Relaxed structures: P42/mnm FeF2(101) on P42/mnm TiO2(100)

1 cell of FeF2(101) on 2 of TiO2(100), with [010] along [010]; the film is strained by +3.9% and −0.7% in the plane and −1.6% along its normal. The learned potential PET-MAD placed the film on the substrate, for up to three pairs of terminations. DFT then relaxed up to 6 Å on each side of the interface, with the rest of the substrate held and the rest of the film rigid, and the same atoms of each slab alone.

The strained slab of P42/mnm FeF2(101) alone (36 F and 18 Fe atoms), relaxed in r2SCAN+rVV10:
54
Lattice="0 4.5875 0 -5.9148 0 0 0 0 35.84" pbc="T T F"
F -3.407 1.138 6.567
F -0.45 1.455 6.566
Fe -1.755 0.287 7.332
Fe -4.714 2.307 7.331
F -2.883 3.41 8.038
F -5.842 3.772 8.041
F -1.483 1.073 9.225
F -4.445 1.517 9.223
Fe -5.665 0.115 9.935
Fe -2.71 2.477 9.928
F -0.972 3.354 10.727
F -3.936 3.816 10.719
F -5.583 1.031 11.827
F -2.661 1.55 11.802
Fe -3.818 0.147 12.602
Fe -0.861 2.441 12.603
F -4.977 3.334 13.404
F -2.053 3.852 13.379
F -3.559 1.031 14.487
F -0.637 1.55 14.462
Fe -1.794 0.147 15.262
Fe -4.752 2.441 15.262
F -0.029 3.852 16.039
F -2.953 3.334 16.064
F -1.536 1.031 17.146
F -4.529 1.55 17.122
Fe -5.685 0.147 17.921
Fe -2.729 2.441 17.922
F -0.93 3.334 18.724
F -3.92 3.852 18.698
F -5.427 1.031 19.806
F -2.505 1.55 19.781
Fe -3.661 0.147 20.581
Fe -0.705 2.441 20.581
F -4.821 3.334 21.383
F -1.897 3.852 21.358
F -0.481 1.55 22.441
F -3.403 1.031 22.465
Fe -1.638 0.147 23.24
Fe -4.596 2.441 23.241
F -2.797 3.334 24.043
F -5.788 3.852 24.017
F -1.496 1.06 25.045
F -4.463 1.541 25.036
Fe -5.739 0.198 25.827
Fe -2.778 2.391 25.832
F -1.095 3.368 26.508
F -4.058 3.813 26.504
F -5.628 1.105 27.655
F -2.672 1.485 27.655
Fe -0.832 2.625 28.329
Fe -3.789 4.55 28.329
F -5.16 3.443 29.113
F -2.2 3.735 29.114
